Relaxed structures from a DFT study of a free-standing 1.7 nm thick (100) film of CuAl2 (I4/mcm); 17 atomic layers, both faces Al-terminated and cut 1.09 Å above the next Al layer

They can include metastable forms, forms that only their symmetry keeps from distorting, and reference structures, such as a clean host or a free molecule. Many lattices were held, and may come from another functional.

A film (24 Al and 10 Cu atoms), relaxed in PBEsol:
34
Lattice="4.7938 0 0 0 5.995 0 0 0 31.1" pbc="T T F"
Al 0 0.898 7.578
Al 2.397 5.097 7.578
Al 2.397 2.043 8.44
Al 0 3.952 8.44
Cu 1.198 0 9.643
Cu 3.595 0 9.643
Al 0 2.075 10.455
Al 2.397 3.92 10.455
Al 2.397 0.961 11.631
Al 0 5.034 11.631
Cu 1.198 2.998 12.531
Cu 3.595 2.998 12.531
Al 0 0.965 13.516
Al 2.397 5.03 13.516
Al 2.397 2.046 14.596
Al 0 3.949 14.596
Cu 1.198 0 15.55
Cu 3.595 0 15.55
Al 0 2.046 16.504
Al 2.397 3.949 16.504
Al 2.397 0.965 17.584
Al 0 5.03 17.584
Cu 1.198 2.998 18.569
Cu 3.595 2.998 18.569
Al 0 0.961 19.469
Al 2.397 5.034 19.469
Al 2.397 2.075 20.645
Al 0 3.92 20.645
Cu 1.198 0 21.457
Cu 3.595 0 21.457
Al 0 2.043 22.66
Al 2.397 3.952 22.66
Al 2.397 0.898 23.522
Al 0 5.097 23.522

A film (24 Al and 10 Cu atoms), relaxed in r2SCAN:
34
Lattice="4.7938 0 0 0 5.995 0 0 0 31.1" pbc="T T F"
Al 0 0.951 7.641
Al 2.397 5.044 7.641
Al 2.397 2.051 8.455
Al 0 3.944 8.455
Cu 1.198 0 9.659
Cu 3.595 0 9.659
Al 0 2.07 10.473
Al 2.397 3.925 10.473
Al 2.397 0.959 11.651
Al 0 5.036 11.651
Cu 1.198 2.998 12.534
Cu 3.595 2.998 12.534
Al 0 0.969 13.52
Al 2.397 5.026 13.52
Al 2.397 2.047 14.594
Al 0 3.948 14.594
Cu 1.198 0 15.55
Cu 3.595 0 15.55
Al 0 2.047 16.506
Al 2.397 3.948 16.506
Al 2.397 0.969 17.58
Al 0 5.026 17.58
Cu 1.198 2.998 18.566
Cu 3.595 2.998 18.566
Al 0 0.959 19.449
Al 2.397 5.036 19.449
Al 2.397 2.07 20.627
Al 0 3.925 20.627
Cu 1.198 0 21.441
Cu 3.595 0 21.441
Al 0 2.051 22.645
Al 2.397 3.944 22.645
Al 2.397 0.951 23.459
Al 0 5.044 23.459
